Relaxed structures from a DFT study of these cases:
- an O vacancy with added S near the interface of amorphous Al2O3 on amorphous InGaZnO4
- an O vacancy near the interface of amorphous Al2O3 on amorphous InGaZnO4

They can include metastable forms and reference structures, such as a clean host or a free molecule. Learned potentials proposed many of the starting structures, and made any amorphous part.

A periodic cell (Al52Ga20In20O157SZn20), relaxed in HSE06:
270
Lattice="11 0 0 0 11 0 0 0 25.6374" pbc="T T T"
O 7.568 9.488 0.23
O 0.239 9.925 0.233
Ga 8.297 3.769 0.322
In 2.564 3.978 0.525
Zn 6.926 0.242 0.703
Zn 3.499 0.564 0.689
O 5.698 7.232 0.694
Ga 5.673 5.341 1.107
O 8.991 5.333 1.1
In 3.568 7.549 1.062
O 1.379 7.731 1.116
In 9.392 9.08 1.055
O 5.805 3.221 1.208
In 10.952 6.149 1.164
O 3.822 5.43 1.299
O 9.068 2.692 1.627
Zn 10.979 2.893 1.63
O 3.323 9.825 1.601
O 0.374 0.961 1.73
O 3.028 2.221 1.657
Zn 1.442 9.661 1.824
O 0.919 4.478 2.194
O 5.82 0.285 2.373
O 9.647 7.547 2.529
O 8.785 10.579 2.48
Ga 5.805 2.109 2.599
O 6.373 5.571 2.883
Zn 8.443 5.811 2.951
Ga 10.353 0.296 3.087
O 4.283 7.712 3.079
Ga 2.84 2.026 3.455
Zn 8.849 2.865 3.535
O 0.395 9.729 3.493
In 4.263 9.88 3.482
O 1.055 6.715 3.707
O 7.159 2.07 3.845
O 4.593 2.671 3.902
Zn 4.989 4.679 4.005
Ga 1.344 4.873 3.981
Ga 10.741 7.98 3.957
In 7.367 10.908 4.141
O 2.904 0.354 4.151
O 9.309 4.556 4.274
Zn 2.875 7.116 4.263
In 6.01 7.335 4.29
O 1.631 3.009 4.373
O 6.014 9.386 4.437
O 10.107 1.456 4.487
O 3.203 5.182 4.579
O 7.894 6.906 5.005
Zn 1.599 10.18 5.032
O 2.958 8.829 5.129
Ga 5.71 2.408 5.518
O 6.168 4.213 5.544
O 8.748 10.068 5.493
Zn 0.127 2.955 5.68
O 10.627 8.118 5.75
O 6.568 0.873 5.946
O 0.854 4.911 5.9
In 8.243 5.014 5.96
O 5.052 6.837 6.12
In 2.785 4.043 6.392
In 9.769 0.534 6.484
O 4.143 2.33 6.594
In 8.652 8.233 6.569
Zn 0.277 6.544 6.726
O 0.816 10.739 6.723
In 3.869 8.298 6.927
O 9.736 2.59 7.038
Zn 2.753 0.937 7.105
O 1.499 2.526 7.182
O 4.155 10.391 7.295
Zn 5.635 5.394 7.379
O 9.389 6.313 7.368
O 1.737 7.696 7.6
In 6.371 10.815 7.672
O 7.439 4.427 7.788
O 7.058 8.812 7.802
Ga 0.819 9.304 7.905
O 3.994 4.499 8.016
O 8.44 0.413 8.144
In 8.097 2.552 8.508
O 6.092 1.883 8.649
Ga 4.422 2.714 8.556
O 10.132 9.058 8.637
In 0.255 3.011 8.808
Zn 8.568 5.501 9.01
O 4.203 8.326 9.022
O 3.344 1.161 9.111
Ga 3.892 10.22 9.19
O 5.917 6.109 9.268
O 1.977 9.763 9.337
O 10.966 1.092 9.557
O 9.455 3.788 9.623
Zn 2.261 7.609 9.567
In 6.3 8.132 9.633
O 5.708 10.375 9.785
O 1.708 3.88 9.977
In 9.369 10.915 9.974
Zn 1.671 0.505 10.127
Ga 9.987 7.897 10.127
O 8.328 7.051 10.213
Ga 4.695 5.282 10.348
O 4.536 3.421 10.368
O 0.489 6.919 10.354
Zn 6.15 1.241 10.55
O 8.103 1.496 10.582
O 3.216 6.423 10.751
Ga 2.881 2.997 11.177
O 9.734 9.358 11.294
In 1.232 5.325 11.544
O 2.203 1.388 11.705
In 9.229 2.829 11.72
O 3.4 9.354 11.836
Zn 7.541 6.248 11.944
O 5.445 5.93 12.007
Ga 4.232 7.506 11.974
O 5.907 8.472 11.95
O 5.274 1.19 12.235
O 10.999 3.676 12.186
O 8.146 4.506 12.368
Zn 5.017 10.311 12.394
O 2.865 4.254 12.483
O 10.153 1.094 12.8
Ga 0.975 1.249 13.057
Ga 9.804 8.915 13.086
O 8.311 7.718 13.216
Ga 2.309 9.12 13.327
Zn 4.378 4.86 13.415
O 0.567 8.28 13.38
O 3.274 7.364 13.509
O 0.643 5.61 13.582
Ga 5.96 2.009 13.689
O 7.812 2.157 13.774
Ga 6.704 8.418 13.75
O 5.91 3.814 13.935
O 1.55 10.737 13.932
Al 0.129 3.984 13.96
Al 7.789 4.023 14.024
O 6.256 10.156 14.08
O 1.107 2.553 14.287
Al 0.693 6.972 14.591
O 9.491 9.928 14.563
O 9.523 3.83 14.743
In 9.314 1.063 14.805
O 7.485 5.51 15.069
O 3.123 9.216 15.119
O 5.786 7.578 15.229
O 4.135 5.696 15.319
Al 3.635 7.492 15.325
O 5.348 1.425 15.378
O 10.239 7.247 15.524
O 1.98 6.758 15.731
Al 1.961 10.419 15.676
Al 6.207 10.903 15.679
O 3.115 3.396 15.833
Al 5.825 5.698 15.816
Al 1.465 2.509 16.047
Al 8.71 6.472 15.98
Al 9.846 8.965 16.007
O 0.724 4.258 16.073
Al 2.476 5.037 16.077
O 7.846 0.248 16.243
O 2.301 0.985 16.299
O 10.63 1.861 16.392
Al 4.615 2.726 16.419
O 8.23 8.201 16.354
O 0.459 9.659 16.386
Al 9.94 3.582 16.563
O 5.773 4.068 16.661
O 5.549 9.725 16.805
O 8.199 2.764 16.904
Al 6.55 8.197 16.915
O 9.028 5.141 17.108
Al 7.388 4.274 17.328
O 3.961 7.637 17.288
O 6.674 6.348 17.387
Al 7.916 1.213 17.739
O 2.72 10.135 17.686
O 2.56 5.203 17.848
Al 4.187 9.285 17.828
O 4.301 1.92 17.943
Al 2.652 1.03 18.138
O 1.592 2.557 18.057
Al 0.97 9.565 18.099
Al 2.738 6.862 18.347
O 10.411 3.511 18.429
Al 10.93 1.789 18.619
Al 1.219 4.281 18.632
O 1.379 7.936 18.579
O 10.188 9.076 18.61
O 6.507 0.617 18.665
O 9.345 0.844 18.712
O 6.776 8.503 18.695
O 0.868 0.195 18.831
O 0.188 5.741 18.927
Al 7.205 6.817 19.129
Al 9.583 4.984 19.216
O 8.933 6.725 19.317
Al 10.693 7.422 19.295
Al 5.063 1.501 19.515
S 7.549 3.972 19.462
O 4.56 9.309 19.607
Al 9.479 10.339 19.643
Al 6.385 9.983 19.764
O 3.318 0.825 19.884
O 3.471 6.721 19.961
O 5.968 6.331 20.319
O 0.472 1.935 20.437
O 1.92 4.242 20.353
O 7.989 10.19 20.494
Al 0.977 0.214 20.717
O 5.605 2.756 20.712
Al 4.864 7.747 20.726
O 5.551 0.28 20.872
O 2.042 9.749 20.86
Al 5.954 4.612 20.979
O 9.842 4.699 20.993
O 0.064 7.487 21.023
Al 3.753 10.415 20.958
Al 2.903 5.513 21.103
O 10.427 10.415 21.081
O 6.234 8.729 21.428
Al 1.307 3.016 21.485
O 4.296 4.672 21.812
Al 1.617 8.199 21.781
Al 6.504 1.632 21.88
Al 0.044 5.802 21.864
O 3.639 8.277 21.988
Al 7.571 9.627 22.118
O 1.8 6.347 22.178
O 8.174 2.356 22.264
Al 8.801 4.213 22.371
O 7.114 4.87 22.398
O 0.98 0.479 22.532
O 2.686 2.433 22.505
O 0.525 4.025 22.672
O 3.853 10.929 22.773
Al 10.577 10.27 22.864
O 6.943 0.096 23.009
Al 4.113 3.335 22.969
O 9.036 9.098 22.982
O 9.751 5.962 23.104
O 5.568 2.355 23.237
Al 2.447 0.841 23.308
O 0.732 8.883 23.277
Al 4.134 7.958 23.633
O 5.033 6.507 23.686
Al 6.566 5.795 23.801
Al 9.264 7.492 23.768
Al 5.322 10.857 23.776
Al 8.671 1.756 23.874
O 9.962 0.554 24.169
O 9.296 3.557 24.177
O 7.58 7.196 24.232
Al 0.086 3.939 24.333
O 5.346 9.155 24.266
O 4.028 3.472 24.731
O 2.81 8.093 24.757
O 2.112 0.54 24.967
Al 1.021 8.42 25.01
Al 5.676 2.627 25.088
O 7.489 1.976 25.204
O 6.689 4.654 25.183
O 0.98 5.136 25.241
O 10.257 7.679 25.23
Al 6.535 8.246 25.211
O 5.178 0.798 25.287
O 0.532 2.574 25.342
Al 0.403 0.754 25.494

A periodic cell (Al52Ga20In20O157SZn20, charge +3, net moment 1 μB), relaxed in HSE06:
270
Lattice="11 0 0 0 11 0 0 0 25.6374" pbc="T T T"
O 5.688 6.947 0.216
O 0.308 9.912 0.213
Ga 8.395 3.781 0.37
O 7.574 9.521 0.356
In 2.574 3.915 0.525
Zn 6.998 0.325 0.71
Zn 3.582 0.541 0.694
In 3.579 7.47 1.022
O 9.053 5.344 1.127
O 1.445 7.719 1.084
In 9.463 9.088 1.079
O 5.724 3.138 1.212
Ga 5.643 5.135 1.213
In 0.018 6.14 1.185
O 3.817 5.376 1.318
O 3.392 9.755 1.51
O 3.05 2.184 1.645
O 9.116 2.652 1.616
Zn 0.025 2.866 1.647
O 0.419 0.947 1.724
Zn 1.515 9.659 1.817
O 0.966 4.449 2.172
O 5.787 0.256 2.287
O 9.711 7.543 2.523
O 8.853 10.577 2.489
Ga 5.792 2.051 2.624
O 6.396 5.545 2.879
Zn 8.506 5.824 2.994
O 4.398 7.673 2.97
Ga 10.422 0.278 3.107
Ga 2.856 2 3.45
In 4.324 9.853 3.409
Zn 8.871 2.828 3.538
O 0.464 9.71 3.476
O 1.115 6.695 3.641
O 7.201 1.992 3.787
O 4.606 2.639 3.924
Ga 1.39 4.854 3.969
Ga 10.813 7.966 3.951
O 2.931 0.299 4.056
Zn 5.029 4.654 4.071
In 7.432 10.881 4.149
Zn 2.954 7.088 4.178
O 9.347 4.511 4.272
In 6.057 7.322 4.309
O 1.655 2.991 4.365
O 6.07 9.367 4.378
O 10.148 1.443 4.493
O 3.239 5.17 4.576
O 7.948 6.862 4.969
Zn 1.682 10.147 5.027
O 3.041 8.785 5.058
O 6.21 4.148 5.549
O 8.796 10.051 5.505
Ga 5.68 2.365 5.555
Zn 0.133 2.961 5.667
O 10.672 8.097 5.738
O 6.565 0.84 5.925
O 0.876 4.908 5.871
In 8.287 4.973 5.963
O 5.088 6.811 6.112
In 2.782 4.039 6.406
In 9.808 0.528 6.491
O 4.113 2.309 6.609
In 8.693 8.212 6.562
Zn 0.305 6.527 6.723
O 0.868 10.724 6.707
In 3.878 8.271 6.905
O 9.733 2.592 7.03
Zn 2.709 0.926 7.141
O 1.482 2.534 7.191
O 4.144 10.37 7.283
Zn 5.659 5.375 7.381
O 9.415 6.296 7.363
O 1.758 7.688 7.587
In 6.372 10.786 7.653
O 7.445 4.427 7.782
O 7.071 8.789 7.773
Ga 0.834 9.292 7.898
O 4.008 4.494 8.022
O 8.442 0.404 8.129
In 8.08 2.535 8.473
O 6.081 1.864 8.622
Ga 4.414 2.697 8.556
O 10.142 9.044 8.624
In 0.235 3 8.813
Zn 8.566 5.499 8.998
O 4.203 8.3 9.008
O 3.335 1.147 9.132
Ga 3.885 10.198 9.171
O 5.932 6.092 9.277
O 1.976 9.749 9.343
O 10.964 1.078 9.564
O 9.417 3.768 9.621
Zn 2.258 7.597 9.555
In 6.297 8.121 9.599
O 5.701 10.351 9.776
O 1.685 3.877 9.983
In 9.36 10.901 9.957
Ga 9.986 7.886 10.114
Zn 1.664 0.481 10.154
O 8.327 7.037 10.212
Ga 4.677 5.275 10.316
O 4.532 3.413 10.367
O 0.493 6.924 10.383
Zn 6.131 1.217 10.514
O 8.077 1.47 10.58
O 3.201 6.409 10.75
Ga 2.874 2.987 11.15
O 9.705 9.342 11.289
In 1.244 5.329 11.551
O 2.169 1.406 11.73
In 9.153 2.855 11.663
O 3.376 9.357 11.838
Zn 7.499 6.226 11.897
O 5.88 8.458 11.944
O 5.419 5.918 12.004
Ga 4.203 7.504 11.963
O 10.902 3.738 12.144
O 5.276 1.201 12.215
Zn 5.007 10.316 12.356
O 2.83 4.218 12.487
O 8.13 4.525 12.457
O 10.118 1.152 12.801
Ga 0.942 1.306 13.071
Ga 9.76 8.863 13.062
O 8.286 7.651 13.243
Ga 2.256 9.13 13.296
Zn 4.343 4.866 13.373
O 0.525 8.253 13.403
O 3.225 7.368 13.501
Ga 5.939 2.049 13.652
O 0.693 5.552 13.675
Ga 6.683 8.4 13.706
O 7.789 2.198 13.859
Al 10.97 3.998 13.876
O 1.46 10.746 13.907
O 5.866 3.848 14.007
O 6.252 10.138 14.043
Al 7.751 4.028 14.095
O 0.938 2.616 14.347
O 9.438 9.874 14.549
Al 0.674 6.959 14.614
In 9.306 1.006 14.755
O 9.485 3.961 14.885
O 3.052 9.227 15.106
O 5.8 7.527 15.232
O 5.297 1.437 15.319
O 7.436 5.381 15.334
O 4.054 5.707 15.302
Al 3.562 7.506 15.3
O 10.22 7.187 15.57
Al 1.871 10.421 15.632
Al 6.179 10.928 15.608
O 3.013 3.392 15.814
Al 5.71 5.703 15.837
O 1.935 6.779 15.795
Al 9.811 8.92 15.984
Al 1.357 2.523 16.088
Al 2.45 5.05 16.092
Al 8.72 6.424 16.067
O 7.818 0.297 16.182
O 2.169 0.982 16.28
Al 4.537 2.727 16.337
O 10.486 1.872 16.426
O 8.213 8.142 16.408
O 0.401 9.64 16.389
O 0.689 4.262 16.45
Al 9.862 3.568 16.681
O 5.618 4.096 16.747
O 5.514 9.738 16.712
Al 6.499 8.217 16.86
O 8.034 2.839 17.222
Al 7.248 4.396 17.308
O 8.95 5.141 17.336
O 3.982 7.678 17.26
O 6.608 6.322 17.524
Al 7.905 1.15 17.714
O 2.679 10.154 17.675
O 4.254 1.852 17.831
Al 4.168 9.344 17.759
O 2.631 5.218 17.863
Al 2.581 1.013 18.101
O 1.522 2.507 18.095
Al 0.947 9.56 18.091
Al 2.764 6.888 18.304
O 10.299 3.474 18.544
Al 1.191 4.288 18.462
O 6.479 0.48 18.559
O 1.399 7.946 18.599
O 6.761 8.625 18.637
O 10.17 9.041 18.634
O 9.3 0.817 18.741
Al 10.883 1.775 18.7
O 0.814 0.166 18.862
O 0.197 5.761 18.916
Al 7.215 7.03 19.125
Al 9.634 5.027 19.196
Al 5.066 1.353 19.304
Al 10.728 7.44 19.305
O 8.878 6.691 19.376
O 4.541 9.414 19.567
Al 9.491 10.318 19.661
O 3.341 0.862 19.832
S 6.699 4.1 19.844
Al 6.394 10.034 19.772
O 3.542 6.743 19.913
O 6.191 2.654 20.131
O 1.879 4.218 20.27
O 6.064 6.589 20.408
O 0.427 1.898 20.481
O 7.993 10.209 20.506
Al 0.935 0.188 20.746
Al 4.788 7.916 20.656
O 5.584 0.452 20.832
O 2.04 9.76 20.843
Al 3.71 10.483 20.938
O 9.642 4.707 20.954
Al 2.887 5.481 20.961
O 0.043 7.485 21.029
O 10.411 10.381 21.116
Al 1.291 3.024 21.441
O 6.154 8.899 21.406
O 4.287 4.609 21.709
Al 5.837 5.516 21.781
Al 0.041 5.792 21.821
Al 1.623 8.193 21.775
Al 6.644 1.563 21.908
O 3.611 8.295 21.97
O 1.822 6.316 22.073
Al 7.595 9.63 22.125
O 8.218 2.397 22.296
O 0.998 0.443 22.55
O 2.658 2.45 22.494
Al 8.83 4.314 22.503
O 0.45 4.037 22.598
O 7.214 5.042 22.739
O 3.869 10.948 22.724
Al 4.093 3.334 22.945
Al 10.595 10.26 22.903
O 6.95 0.083 22.997
O 5.594 2.431 23.039
O 9.052 9.104 22.991
O 9.796 5.971 23.096
O 5.246 6.505 23.203
Al 2.459 0.844 23.31
O 0.754 8.849 23.274
Al 4.203 7.919 23.567
Al 5.322 10.827 23.742
Al 9.347 7.511 23.78
Al 8.758 1.8 23.908
O 9.999 0.557 24.19
O 9.358 3.577 24.227
Al 6.604 5.935 24.231
O 5.384 9.121 24.236
Al 0.159 3.942 24.318
O 7.685 7.304 24.329
O 4.103 3.527 24.683
O 2.879 7.939 24.684
O 2.178 0.529 24.966
Al 5.725 2.637 25.047
Al 1.079 8.382 25.004
O 5.192 0.835 25.181
O 7.51 1.969 25.176
O 1.047 5.14 25.211
O 10.32 7.674 25.24
O 0.614 2.571 25.317
O 6.74 4.558 25.306
Al 6.598 8.335 25.261
Al 0.472 0.742 25.509

A periodic cell (Al52Ga20In20O158Zn20), relaxed in r2SCAN:
270
Lattice="11 0 0 0 11 0 0 0 25.6374" pbc="T T T"
O 7.568 9.531 0.148
O 0.257 9.923 0.172
O 5.507 7.294 0.42
In 2.535 3.986 0.556
Zn 6.95 0.267 0.748
Zn 3.623 0.56 0.687
Ga 8.176 3.604 0.658
Ga 5.666 5.467 0.998
O 8.795 5.275 1.12
In 3.445 7.551 1.141
O 1.281 7.728 1.123
In 9.375 9.101 1.071
O 6.133 3.303 1.188
In 10.834 6.124 1.182
O 3.825 5.427 1.299
O 3.293 9.838 1.585
O 0.487 0.916 1.737
O 3.196 2.239 1.653
O 9.205 2.554 1.747
Zn 0.091 2.856 1.765
Zn 1.412 9.692 1.838
O 0.931 4.532 2.14
O 5.736 0.356 2.303
O 8.724 10.653 2.381
O 9.611 7.527 2.517
Ga 5.763 2.175 2.582
O 6.333 5.683 2.781
Ga 10.313 0.318 3.043
Zn 8.368 5.87 3.015
O 4.244 7.729 3.091
Ga 2.843 2.064 3.455
O 0.333 9.737 3.478
In 4.195 9.91 3.514
Zn 8.88 2.882 3.649
O 1.041 6.743 3.71
O 7.146 2.126 3.804
O 4.582 2.758 3.892
Zn 4.97 4.779 3.946
Ga 1.302 4.903 3.984
Ga 10.701 7.981 3.981
In 7.337 10.968 4.146
O 2.869 0.414 4.204
O 1.481 3.008 4.191
O 9.383 4.614 4.23
Zn 2.857 7.136 4.343
In 6.003 7.387 4.312
O 5.976 9.448 4.436
O 10.089 1.447 4.465
O 3.172 5.188 4.574
O 7.914 6.921 4.968
Zn 1.531 10.214 5.04
O 2.918 8.879 5.14
O 8.736 10.057 5.42
Ga 5.725 2.514 5.51
O 6.189 4.32 5.471
Zn 0.176 2.942 5.662
O 10.643 8.153 5.784
O 6.561 0.957 5.94
O 0.856 4.931 5.92
In 8.321 5.025 5.964
O 4.991 6.864 6.107
In 9.754 0.536 6.438
In 2.812 4.194 6.491
O 4.161 2.46 6.609
In 8.633 8.263 6.584
O 0.793 10.782 6.749
Zn 0.27 6.563 6.767
O 9.755 2.635 6.992
In 3.85 8.35 6.962
Zn 2.775 0.988 7.052
O 1.542 2.56 7.132
Zn 5.693 5.459 7.32
O 4.125 10.468 7.317
O 9.38 6.344 7.395
O 1.732 7.709 7.632
In 6.326 10.876 7.674
O 7.417 4.435 7.761
O 7.011 8.871 7.799
Ga 0.791 9.317 7.9
O 8.429 0.436 8.096
O 4.064 4.6 8.134
In 8.097 2.566 8.456
O 6.078 1.904 8.639
Ga 4.42 2.745 8.575
In 0.266 3.071 8.744
O 10.108 9.072 8.683
Zn 8.482 5.553 9.019
O 3.281 1.246 9.138
O 4.181 8.39 9.074
O 5.998 6.182 9.204
Ga 3.839 10.297 9.225
O 1.927 9.827 9.351
O 9.45 3.843 9.563
Zn 2.266 7.673 9.599
In 6.324 8.207 9.672
O 10.842 1.266 9.772
O 1.766 3.89 9.93
O 5.625 10.469 9.878
In 9.323 10.862 9.928
Zn 1.567 0.555 10.128
Ga 4.704 5.303 10.167
Ga 10.009 7.913 10.204
O 8.352 7.07 10.276
O 4.581 3.425 10.405
O 0.542 6.973 10.428
Zn 6.112 1.357 10.564
O 8.061 1.463 10.574
O 3.236 6.401 10.716
Ga 2.892 2.953 11.145
O 9.853 9.403 11.369
In 9.363 2.765 11.5
In 1.307 5.347 11.527
O 2.199 1.352 11.743
O 5.497 5.956 11.909
Ga 4.256 7.525 11.918
O 5.886 8.558 11.943
O 3.353 9.332 11.858
Zn 7.59 6.194 11.975
O 0.098 3.612 12.08
Zn 5.003 10.372 12.25
O 5.232 1.267 12.258
O 8.24 4.394 12.276
O 2.814 4.17 12.513
O 10.132 1.144 12.917
Ga 0.981 1.206 13.101
Zn 4.345 4.948 13.21
O 8.316 7.752 13.189
Ga 9.799 8.929 13.153
Ga 2.266 9.02 13.335
O 3.283 7.25 13.444
O 0.627 5.534 13.635
O 0.513 8.205 13.561
Ga 5.917 2.063 13.72
Ga 6.714 8.492 13.7
Al 0.141 3.889 13.8
O 5.874 3.926 13.944
Al 7.979 3.982 13.946
O 1.474 10.656 13.95
O 7.742 2.183 14.006
O 6.449 10.261 14.07
O 1.099 2.534 14.373
Al 0.626 6.848 14.726
O 9.449 9.879 14.717
O 9.648 3.777 14.784
O 7.615 5.509 14.777
In 9.27 1.001 14.873
O 5.687 7.678 15.057
O 3.106 9.131 15.111
Al 3.74 7.419 15.23
O 5.193 1.314 15.287
O 4.218 5.608 15.303
Al 5.933 5.192 15.409
O 2.05 6.678 15.723
O 10.164 7.029 15.727
Al 1.903 10.298 15.668
Al 6.205 10.901 15.675
O 3.147 3.33 15.902
Al 1.538 2.461 16.101
Al 2.633 5.024 16.132
Al 8.49 6.339 16.114
Al 9.809 8.79 16.094
O 2.246 0.873 16.31
Al 4.605 2.553 16.398
O 0.848 4.216 16.401
O 8.14 8.15 16.423
O 0.462 9.484 16.449
O 7.644 0.581 16.485
O 10.487 1.834 16.499
O 5.91 3.735 16.53
Al 10.116 3.65 16.57
Al 6.368 7.96 16.794
O 5.615 9.715 16.843
O 6.7 6.13 16.931
O 8.786 4.782 17.138
O 4.103 7.595 17.287
Al 7.032 4.391 17.685
O 2.711 10.043 17.712
Al 4.223 9.266 17.805
O 4.34 1.735 17.929
O 2.721 5.173 17.927
O 1.644 2.423 18.098
Al 2.628 0.882 18.154
Al 7.732 1.023 18.175
Al 1.028 9.389 18.161
O 7.578 2.798 18.392
O 10.448 3.373 18.414
Al 1.248 4.223 18.481
Al 2.978 6.816 18.452
Al 10.886 1.662 18.573
O 6.545 8.115 18.639
O 10.235 8.87 18.623
O 1.498 7.758 18.664
O 0.834 0.088 18.838
O 9.303 0.63 18.812
O 0.109 5.585 18.831
O 6.286 4.987 19.145
O 6.386 0.317 19.189
Al 9.541 4.701 19.247
Al 10.665 7.212 19.246
O 8.824 6.434 19.257
Al 7.09 6.615 19.372
Al 5.008 1.456 19.521
O 8.215 3.372 19.611
O 4.498 9.369 19.57
Al 6.306 9.523 19.71
Al 9.488 10.088 19.658
O 3.438 0.692 19.986
O 3.731 6.646 20.1
O 1.898 4.198 20.291
O 7.983 9.627 20.337
O 0.429 1.873 20.444
O 5.834 2.581 20.644
Al 0.83 0.164 20.734
O 1.796 9.629 20.717
Al 6.014 4.577 20.856
Al 3.514 10.085 20.943
O 9.836 4.603 21.013
O 6.312 6.489 20.956
O 10.944 7.384 20.984
Al 2.92 5.411 21.057
O 10.271 10.422 21.16
Al 4.921 7.492 21.33
Al 1.259 3.01 21.438
O 5.979 8.992 21.486
O 4.34 4.533 21.718
Al 1.46 8.133 21.748
Al 0.023 5.745 21.848
Al 6.799 1.947 22.009
O 3.453 8.48 22.012
Al 7.546 9.643 22.047
O 1.801 6.323 22.073
O 8.446 2.384 22.374
O 7.12 4.651 22.358
O 1.022 0.342 22.523
O 2.654 2.421 22.451
Al 8.885 4.263 22.495
O 3.92 0.004 22.584
O 6.831 0.216 22.611
O 0.566 4.047 22.679
Al 10.535 10.257 22.939
Al 4.074 3.304 22.971
O 9.679 5.982 23.042
O 8.934 9.154 23.041
O 4.952 6.781 23.108
Al 2.483 0.827 23.247
O 5.61 2.442 23.211
O 0.614 8.782 23.258
Al 6.418 5.84 23.544
Al 5.346 0.01 23.653
Al 4.022 8.179 23.677
Al 9.176 7.494 23.755
Al 8.929 1.924 24.022
O 7.441 7.213 24.085
O 10.07 0.597 24.217
O 5.33 9.302 24.192
O 9.423 3.654 24.251
Al 0.18 3.965 24.377
O 3.962 3.438 24.715
O 2.731 8.112 24.779
O 2.225 0.53 24.922
O 6.317 4.739 24.942
Al 5.724 2.801 25.042
Al 0.938 8.373 25.029
Al 6.508 8.341 25.125
O 5.264 0.899 25.2
O 7.581 2.053 25.182
O 0.983 5.246 25.215
O 10.147 7.658 25.228
O 0.665 2.599 25.38
Al 0.532 0.752 25.519
